Relaxed structures: P63/mcm Ti5Si3(10-10) on P63/mmc Ti(0001)

2 cells of Ti5Si3(10-10) on 10 of Ti(0001), with [0001] along [1-100]; the film is strained by −0.6% and −1.6% in the plane and +0.9% along its normal. The learned potential PET-MAD placed the film on the substrate, for up to three pairs of terminations. DFT then relaxed up to 6 Å on each side of the interface, with the rest of the substrate held and the rest of the film rigid, and the same atoms of each slab alone.

The interface (24 Si and 90 Ti atoms), relaxed in r2SCAN+rVV10:
114
Lattice="0 5.0749 0 -14.65 0 0 0 0 35.84" pbc="T T F"
Ti -13.194 0.847 6.601
Ti -10.264 0.847 6.601
Ti -7.334 0.847 6.601
Ti -4.404 0.847 6.601
Ti -1.474 0.847 6.601
Ti -11.729 3.385 6.601
Ti -8.799 3.385 6.601
Ti -5.869 3.385 6.601
Ti -2.939 3.385 6.601
Ti -0.009 3.385 6.601
Ti -11.72 1.69 8.773
Ti -8.79 1.69 8.773
Ti -5.86 1.69 8.773
Ti -2.93 1.69 8.773
Ti 0 1.69 8.773
Ti -13.185 4.228 8.773
Ti -10.255 4.228 8.773
Ti -7.325 4.228 8.773
Ti -4.395 4.228 8.773
Ti -1.465 4.228 8.773
Ti -13.185 0.846 11.132
Ti -10.255 0.846 11.132
Ti -7.325 0.846 11.132
Ti -4.395 0.846 11.132
Ti -1.465 0.846 11.132
Ti -11.72 3.383 11.132
Ti -8.79 3.383 11.132
Ti -5.86 3.383 11.132
Ti -2.93 3.383 11.132
Ti 0 3.383 11.132
Ti -2.947 1.644 13.429
Ti -14.639 1.689 13.424
Ti -11.747 1.712 13.438
Ti -8.771 1.686 13.434
Ti -10.272 4.222 13.433
Ti -7.298 4.25 13.437
Ti -4.404 4.227 13.424
Ti -1.446 4.181 13.431
Ti -5.825 1.701 13.493
Ti -13.219 4.238 13.493
Ti -1.379 0.772 15.627
Ti -10.31 0.91 15.633
Ti -3.017 3.308 15.627
Ti -8.733 3.448 15.635
Ti -4.359 0.741 15.75
Ti -7.336 0.936 15.737
Ti -0.031 3.278 15.749
Ti -11.704 3.473 15.738
Ti -13.184 0.842 15.781
Ti -5.862 3.383 15.78
Si -11.766 1.916 17.739
Si -4.447 2.332 17.731
Si -7.285 4.453 17.738
Si -14.604 4.869 17.731
Ti -9.449 0.738 18.13
Ti -2.277 1 18.128
Ti -9.604 3.276 18.133
Ti -2.125 3.538 18.129
Ti -6.847 2.021 18.538
Ti -14.162 2.232 18.542
Ti -12.204 4.557 18.536
Ti -4.89 4.771 18.541
Si -1.418 2.202 20.249
Si -2.984 4.741 20.249
Ti -11.427 2.082 20.264
Si -8.745 2.068 20.251
Ti -4.097 2.192 20.263
Si -10.308 4.609 20.251
Ti -7.625 4.617 20.262
Ti -0.305 4.729 20.262
Ti -14.117 2.145 21.879
Ti -6.791 2.132 21.878
Ti -12.26 4.671 21.878
Ti -4.935 4.683 21.879
Ti -9.536 0.844 22.397
Ti -2.193 0.892 22.395
Ti -9.516 3.381 22.395
Ti -2.209 3.43 22.393
Si -11.758 2.14 22.797
Si -4.434 2.14 22.797
Si -14.619 4.676 22.794
Si -7.294 4.676 22.794
Si -8.095 2.139 24.191
Si -0.77 2.139 24.191
Si -10.956 4.673 24.192
Si -3.631 4.673 24.192
Ti -13.19 0.87 24.581
Ti -5.865 0.87 24.581
Ti -13.188 3.406 24.585
Ti -5.864 3.406 24.585
Ti -10.453 2.134 25.099
Ti -3.128 2.134 25.099
Ti -8.597 4.673 25.099
Ti -1.272 4.673 25.099
Si -12.403 2.137 26.737
Ti -7.781 2.138 26.695
Si -5.078 2.137 26.737
Ti -0.456 2.138 26.695
Si -13.974 4.68 26.737
Ti -11.27 4.674 26.696
Si -6.649 4.68 26.737
Ti -3.945 4.674 26.696
Ti -10.473 2.15 28.405
Ti -3.148 2.15 28.405
Ti -8.576 4.684 28.406
Ti -1.251 4.684 28.406
Ti -13.193 0.875 28.889
Ti -5.868 0.875 28.889
Ti -13.188 3.411 28.882
Ti -5.863 3.411 28.882
Si -8.08 2.15 29.254
Si -0.755 2.15 29.254
Si -10.976 4.688 29.256
Si -3.651 4.688 29.256

The strained slab of P63/mcm Ti5Si3(10-10) alone (24 Si and 40 Ti atoms), relaxed in r2SCAN+rVV10:
64
Lattice="0 5.0749 0 -14.65 0 0 0 0 25.6" pbc="T T F"
Si -11.755 2.149 7.004
Si -4.429 2.149 7.004
Si -14.627 4.684 7.005
Si -7.302 4.684 7.005
Ti -9.53 0.878 7.405
Ti -2.205 0.878 7.405
Ti -9.527 3.414 7.409
Ti -2.202 3.414 7.409
Ti -14.131 2.147 7.897
Ti -6.806 2.147 7.897
Ti -12.25 4.684 7.896
Ti -4.925 4.684 7.896
Si -8.737 2.143 9.54
Si -1.412 2.143 9.54
Si -10.319 4.686 9.54
Si -2.994 4.686 9.54
Ti -11.413 2.147 9.576
Ti -4.088 2.147 9.576
Ti -7.643 4.681 9.575
Ti -0.318 4.681 9.575
Ti -14.118 2.145 11.188
Ti -6.793 2.145 11.188
Ti -12.263 4.684 11.189
Ti -4.938 4.684 11.189
Ti -9.528 0.876 11.696
Ti -2.204 0.876 11.696
Ti -9.528 3.414 11.693
Ti -2.203 3.414 11.693
Si -11.761 2.147 12.104
Si -4.436 2.147 12.104
Si -14.621 4.682 12.102
Si -7.296 4.682 12.102
Si -8.098 2.146 13.498
Si -0.773 2.146 13.498
Si -10.959 4.68 13.499
Si -3.634 4.68 13.499
Ti -13.192 0.877 13.889
Ti -5.867 0.877 13.889
Ti -13.191 3.413 13.893
Ti -5.866 3.413 13.893
Ti -10.455 2.141 14.407
Ti -3.13 2.141 14.407
Ti -8.6 4.679 14.407
Ti -1.274 4.679 14.407
Si -12.405 2.143 16.044
Ti -7.784 2.144 16.002
Si -5.08 2.143 16.044
Ti -0.459 2.144 16.002
Si -13.976 4.687 16.044
Ti -11.273 4.681 16.003
Si -6.651 4.687 16.044
Ti -3.948 4.681 16.003
Ti -10.476 2.156 17.713
Ti -3.151 2.156 17.713
Ti -8.578 4.691 17.713
Ti -1.253 4.691 17.713
Ti -13.195 0.881 18.196
Ti -5.87 0.881 18.196
Ti -13.19 3.418 18.189
Ti -5.865 3.418 18.189
Si -8.082 2.157 18.561
Si -0.757 2.157 18.561
Si -10.978 4.695 18.563
Si -3.653 4.695 18.563

The interface (24 Si and 90 Ti atoms), relaxed in r2SCAN+rVV10:
114
Lattice="0 5.0749 0 -14.65 0 0 0 0 35.84" pbc="T T F"
Ti -13.194 0.847 6.706
Ti -10.264 0.847 6.706
Ti -7.334 0.847 6.706
Ti -4.404 0.847 6.706
Ti -1.474 0.847 6.706
Ti -11.729 3.385 6.706
Ti -8.799 3.385 6.706
Ti -5.869 3.385 6.706
Ti -2.939 3.385 6.706
Ti -0.009 3.385 6.706
Ti -11.72 1.69 8.877
Ti -8.79 1.69 8.877
Ti -5.86 1.69 8.877
Ti -2.93 1.69 8.877
Ti 0 1.69 8.877
Ti -13.185 4.228 8.877
Ti -10.255 4.228 8.877
Ti -7.325 4.228 8.877
Ti -4.395 4.228 8.877
Ti -1.465 4.228 8.877
Ti -13.185 0.846 11.236
Ti -10.255 0.846 11.236
Ti -7.325 0.846 11.236
Ti -4.395 0.846 11.236
Ti -1.465 0.846 11.236
Ti -11.72 3.383 11.236
Ti -8.79 3.383 11.236
Ti -5.86 3.383 11.236
Ti -2.93 3.383 11.236
Ti 0 3.383 11.236
Ti -8.693 1.615 13.437
Ti -10.348 4.153 13.437
Ti -5.935 1.72 13.543
Ti -11.799 1.783 13.493
Ti -13.105 4.258 13.542
Ti -7.243 4.32 13.491
Ti -0.014 1.568 13.571
Ti -4.377 4.105 13.572
Ti -2.828 1.717 13.759
Ti -1.562 4.255 13.761
Ti -10.222 0.826 15.414
Ti -8.82 3.364 15.416
Ti -4.691 0.814 15.714
Ti -14.344 3.35 15.714
Ti -12.94 0.871 15.782
Ti -6.102 3.408 15.782
Ti -7.512 0.829 16.174
Ti -1.133 1.016 16.175
Ti -11.525 3.366 16.175
Ti -3.256 3.549 16.175
Ti -10.478 0.924 17.936
Ti -8.553 3.461 17.935
Ti -3.149 1.007 17.953
Ti -1.233 3.548 17.952
Ti -13.216 2.239 18.233
Ti -5.814 4.776 18.234
Ti -5.815 2.197 18.326
Ti -13.217 4.735 18.328
Si -8.063 0.919 18.749
Si -10.968 3.456 18.749
Si -0.777 1 18.785
Si -3.604 3.534 18.786
Si -4.439 0.925 20.192
Si -11.79 0.971 20.153
Si -14.592 3.46 20.191
Si -7.242 3.508 20.153
Ti -9.505 2.21 20.527
Ti -9.526 4.748 20.526
Ti -2.206 2.224 20.591
Ti -2.175 4.762 20.589
Ti -14.121 0.937 21.09
Ti -6.78 0.96 21.093
Ti -12.252 3.498 21.093
Ti -4.91 3.475 21.09
Si -8.744 0.944 22.699
Ti -4.082 0.947 22.717
Si -1.412 0.95 22.721
Ti -11.403 0.95 22.698
Si -10.287 3.485 22.699
Ti -7.628 3.485 22.698
Si -2.968 3.492 22.721
Ti -0.299 3.482 22.717
Ti -14.106 0.944 24.349
Ti -6.781 0.944 24.349
Ti -12.25 3.49 24.349
Ti -4.925 3.49 24.349
Ti -9.515 2.218 24.85
Ti -2.19 2.218 24.85
Ti -9.516 4.755 24.852
Ti -2.191 4.755 24.852
Si -11.744 0.952 25.262
Si -4.419 0.952 25.262
Si -14.613 3.485 25.259
Si -7.288 3.485 25.259
Si -8.098 0.948 26.634
Si -0.773 0.948 26.634
Si -10.936 3.483 26.635
Si -3.611 3.483 26.635
Ti -13.18 2.216 27.048
Ti -5.855 2.216 27.048
Ti -13.179 4.753 27.047
Ti -5.854 4.753 27.047
Ti -10.457 0.947 27.601
Ti -3.132 0.947 27.601
Ti -8.574 3.484 27.599
Ti -1.249 3.484 27.599
Ti -7.706 0.948 29.078
Ti -0.381 0.948 29.078
Ti -11.332 3.488 29.077
Ti -4.007 3.488 29.077
Si -12.41 0.95 29.209
Si -5.085 0.95 29.209
Si -13.949 3.485 29.21
Si -6.624 3.485 29.21

The strained slab of P63/mcm Ti5Si3(10-10) alone (24 Si and 40 Ti atoms), relaxed in r2SCAN+rVV10:
64
Lattice="0 5.0749 0 -14.65 0 0 0 0 25.6" pbc="T T F"
Ti -10.533 0.933 7.184
Ti -3.208 0.93 7.184
Ti -8.497 3.47 7.184
Ti -1.172 3.468 7.184
Ti -13.177 2.2 7.622
Ti -5.852 2.2 7.619
Ti -13.177 4.738 7.618
Ti -5.852 4.738 7.621
Si -8.095 0.933 7.864
Si -0.77 0.931 7.864
Si -10.934 3.47 7.863
Si -3.609 3.467 7.863
Si -11.767 0.93 9.406
Si -4.442 0.933 9.406
Si -14.587 3.47 9.405
Si -7.262 3.468 9.405
Ti -9.515 2.2 9.715
Ti -2.189 2.2 9.715
Ti -9.514 4.738 9.714
Ti -2.19 4.738 9.713
Ti -14.12 0.933 10.276
Ti -6.795 0.931 10.276
Ti -12.234 3.469 10.276
Ti -4.909 3.47 10.276
Ti -11.384 0.932 11.907
Si -8.744 0.93 11.892
Ti -4.059 0.933 11.906
Si -1.419 0.929 11.892
Si -10.285 3.47 11.892
Ti -7.644 3.468 11.906
Si -2.96 3.471 11.892
Ti -0.319 3.468 11.905
Ti -14.105 0.927 13.533
Ti -6.78 0.927 13.533
Ti -12.248 3.473 13.532
Ti -4.923 3.473 13.532
Ti -9.514 2.201 14.033
Ti -2.189 2.201 14.033
Ti -9.515 4.738 14.036
Ti -2.19 4.738 14.036
Si -11.742 0.935 14.445
Si -4.417 0.935 14.445
Si -14.612 3.467 14.443
Si -7.287 3.467 14.443
Si -8.097 0.931 15.817
Si -0.772 0.931 15.817
Si -10.935 3.466 15.818
Si -3.61 3.466 15.818
Ti -13.179 2.199 16.232
Ti -5.854 2.199 16.232
Ti -13.178 4.736 16.231
Ti -5.853 4.736 16.231
Ti -10.456 0.929 16.785
Ti -3.131 0.929 16.785
Ti -8.573 3.467 16.782
Ti -1.248 3.467 16.782
Ti -7.705 0.93 18.262
Ti -0.38 0.93 18.262
Ti -11.331 3.47 18.261
Ti -4.006 3.47 18.261
Si -12.409 0.933 18.392
Si -5.084 0.933 18.392
Si -13.948 3.468 18.394
Si -6.623 3.468 18.394

The interface (24 Si and 90 Ti atoms), relaxed in r2SCAN+rVV10:
114
Lattice="0 5.0749 0 -14.65 0 0 0 0 35.84" pbc="T T F"
Ti -13.194 0.847 6.778
Ti -10.264 0.847 6.778
Ti -7.334 0.847 6.778
Ti -4.404 0.847 6.778
Ti -1.474 0.847 6.778
Ti -11.729 3.385 6.778
Ti -8.799 3.385 6.778
Ti -5.869 3.385 6.778
Ti -2.939 3.385 6.778
Ti -0.009 3.385 6.778
Ti -11.72 1.69 8.949
Ti -8.79 1.69 8.949
Ti -5.86 1.69 8.949
Ti -2.93 1.69 8.949
Ti 0 1.69 8.949
Ti -13.185 4.228 8.949
Ti -10.255 4.228 8.949
Ti -7.325 4.228 8.949
Ti -4.395 4.228 8.949
Ti -1.465 4.228 8.949
Ti -13.185 0.846 11.308
Ti -10.255 0.846 11.308
Ti -7.325 0.846 11.308
Ti -4.395 0.846 11.308
Ti -1.465 0.846 11.308
Ti -11.72 3.383 11.308
Ti -8.79 3.383 11.308
Ti -5.86 3.383 11.308
Ti -2.93 3.383 11.308
Ti 0 3.383 11.308
Ti -11.729 1.66 13.509
Ti -2.904 1.678 13.53
Ti -10.233 4.198 13.52
Ti -4.426 4.221 13.53
Ti -8.807 1.658 13.61
Ti -0.087 1.806 13.608
Ti -13.171 4.187 13.608
Ti -7.264 4.32 13.607
Ti -5.928 1.81 13.898
Ti -1.384 4.374 13.91
Ti -13.242 0.834 15.714
Ti -10.405 0.671 15.766
Ti -4.151 0.83 15.835
Ti -11.574 3.211 15.756
Ti -8.735 3.34 15.751
Ti -3.169 3.372 15.828
Ti -5.988 3.803 16.025
Ti -7.64 0.861 16.062
Ti -1.325 1.295 16.056
Ti -14.328 3.439 16.09
Si -10.13 2.127 17.831
Si -11.895 4.649 17.823
Si -4.411 4.412 17.95
Ti -5.605 1.858 18.015
Si -2.942 1.888 17.953
Ti -1.749 4.403 18.02
Ti -12.898 2.069 18.095
Ti -9.123 4.62 18.097
Ti -8.26 2.013 19.571
Ti -0.939 1.989 19.573
Ti -6.426 4.524 19.565
Ti -13.756 4.551 19.572
Ti -10.987 0.759 20.024
Ti -11.031 3.298 20.032
Ti -3.718 0.674 20.104
Ti -3.647 3.212 20.109
Si -5.916 1.995 20.529
Si -1.45 4.535 20.534
Si -13.239 1.995 20.556
Si -8.776 4.535 20.556
Si -2.248 1.945 21.897
Si -9.582 2.015 21.874
Si -5.119 4.483 21.894
Si -12.434 4.556 21.875
Ti -7.343 0.72 22.303
Ti -0.02 0.717 22.311
Ti -7.346 3.253 22.309
Ti -0.022 3.257 22.304
Ti -11.93 2.01 22.824
Ti -4.607 1.958 22.823
Ti -10.086 4.547 22.824
Ti -2.761 4.497 22.825
Si -13.897 1.987 24.445
Ti -9.229 1.997 24.447
Si -6.572 1.987 24.445
Ti -1.904 1.997 24.447
Ti -12.786 4.511 24.446
Si -8.119 4.527 24.446
Ti -5.461 4.511 24.446
Si -0.794 4.527 24.446
Ti -11.943 1.984 26.042
Ti -4.618 1.984 26.042
Ti -10.073 4.527 26.044
Ti -2.748 4.527 26.044
Ti -7.346 0.718 26.619
Ti -0.021 0.718 26.619
Ti -7.346 3.255 26.615
Ti -0.021 3.255 26.615
Si -9.599 1.993 26.943
Si -2.274 1.993 26.943
Si -12.417 4.524 26.942
Si -5.092 4.524 26.942
Si -13.242 1.989 28.455
Si -5.917 1.989 28.455
Si -8.771 4.523 28.46
Si -1.446 4.523 28.46
Ti -11.008 0.717 28.723
Ti -3.683 0.717 28.723
Ti -11.008 3.257 28.728
Ti -3.683 3.257 28.728
Ti -8.34 1.987 29.15
Ti -1.015 1.987 29.15
Ti -13.673 4.526 29.152
Ti -6.348 4.526 29.152

The strained slab of P63/mcm Ti5Si3(10-10) alone (24 Si and 40 Ti atoms), relaxed in r2SCAN+rVV10:
64
Lattice="0 5.0749 0 -14.65 0 0 0 0 25.6" pbc="T T F"
Si -3.116 1.871 7.176
Si -10.442 2.003 7.175
Si -11.95 4.399 7.175
Si -4.624 4.53 7.176
Ti -13.054 1.89 7.31
Ti -5.729 1.968 7.309
Ti -2.013 4.433 7.309
Ti -9.339 4.511 7.309
Ti -8.474 1.949 8.806
Ti -1.149 1.913 8.807
Ti -13.917 4.45 8.807
Ti -6.592 4.487 8.807
Ti -11.195 0.663 9.32
Ti -3.871 3.2 9.323
Ti -3.87 0.663 9.365
Ti -11.196 3.2 9.367
Si -13.44 1.915 9.765
Si -6.115 1.946 9.765
Si -8.95 4.483 9.764
Si -1.626 4.453 9.765
Si -9.765 1.92 11.141
Si -2.44 1.946 11.141
Si -12.625 4.483 11.141
Si -5.3 4.457 11.141
Ti -7.528 0.665 11.545
Ti -0.214 0.661 11.545
Ti -7.538 3.203 11.546
Ti -0.202 3.199 11.546
Ti -12.119 1.935 12.067
Ti -4.795 1.927 12.067
Ti -10.271 4.467 12.067
Ti -2.946 4.474 12.068
Si -14.084 1.932 13.689
Ti -9.416 1.943 13.691
Si -6.759 1.932 13.689
Ti -2.091 1.943 13.691
Ti -12.973 4.457 13.69
Si -8.306 4.472 13.69
Ti -5.648 4.457 13.69
Si -0.981 4.472 13.69
Ti -12.129 1.93 15.286
Ti -4.804 1.93 15.286
Ti -10.26 4.472 15.288
Ti -2.935 4.472 15.288
Ti -7.533 0.663 15.863
Ti -0.208 0.663 15.863
Ti -7.532 3.201 15.859
Ti -0.208 3.201 15.859
Si -9.786 1.938 16.187
Si -2.461 1.938 16.187
Si -12.604 4.469 16.186
Si -5.279 4.469 16.186
Si -13.429 1.934 17.699
Si -6.104 1.934 17.699
Si -8.958 4.468 17.704
Si -1.633 4.468 17.704
Ti -11.195 0.663 17.967
Ti -3.87 0.663 17.967
Ti -11.195 3.202 17.972
Ti -3.87 3.202 17.972
Ti -8.527 1.932 18.394
Ti -1.202 1.932 18.394
Ti -13.86 4.471 18.396
Ti -6.535 4.471 18.396
